Crystal record: Y2LuAlO (P4/mmm)

This crystal was built from Y3AlO (Pm-3m; itself a constructed crystal) by replacing 33.3% of the Y by Lu in an ordered pattern.

How was it computed?
The geometry is from r2SCAN (our DFT code, 500 eV cutoff) under symmetry constraints. Values from the hybrid HSE06 (our DFT code) and PBEsol (our DFT code) follow a separate relaxation.

Computing times, on virtual CPUs of a shared Intel Xeon server
Method | k-points | One run
r2SCAN (our DFT code) | 9×9×9 | 56 s on 1 CPU
r2SCAN (VASP) | 9×9×9 | not given
PBEsol (our DFT code) | 9×9×9 | 40 s on 1 CPU
r2SCAN (our DFT code, second run) | 9×9×9 | 38 s on 1 CPU
MS0 (VASP) | 9×9×9 | not given
HSE06 (our DFT code) | 7×7×7 | 54 s on 4 CPUs
One run is the wall time to compute the 5-atom cell from scratch, at fixed geometry with those k-points, plus any analysis of its bands, orbitals and charges, which differs between methods.

HSE06 tends to make a metal's bands too wide and its moments too large, so a GGA is often nearer to measurement. The density of states is a broadened average over interpolated bands, and can be 20% or more from the value at the Fermi level itself.

Where are the atoms?
The crystal is tetragonal (P4/mmm). Its primitive cell in extended XYZ format, in Å:
5
Lattice="0 0 -4.7502 0 -4.7502 0 -4.5398 0 0" pbc="T T T"
O -2.27 -2.375 -2.375
Al 0 0 0
Lu 0 -2.375 -2.375
Y -2.27 0 -2.375
Y -2.27 -2.375 0

What does the calculation predict?
Property | Method and value
Formation energy (eV/atom) | r2SCAN gives −1.475, HSE06 gives −1.394, PBEsol gives −1.418
Volume per atom (Å³) | r2SCAN gives 20.49, HSE06 gives 20.59, PBEsol gives 19.92
Bulk modulus (GPa) | HSE06 gives 87, PBEsol gives 92
Density of states at E_F (states/eV per atom) | r2SCAN gives 0.60, HSE06 gives 0.55, PBEsol gives 0.58
Shear modulus (GPa) | HSE06 gives 56, PBEsol gives 57
Debye temperature from elasticity (K) | HSE06 gives 357, PBEsol gives 357

It has no band gap in r2SCAN, and the states at the Fermi level are mainly Y d and Lu d. It has none in HSE06 either.

What is known of its stability?
At 0 K, r2SCAN finds no imaginary vibration at the zone centre, though the machine-learned potential MACE-MPA-0 finds it unstable, with imaginary vibration in a supercell of 40 atoms (down to 30i cm⁻¹).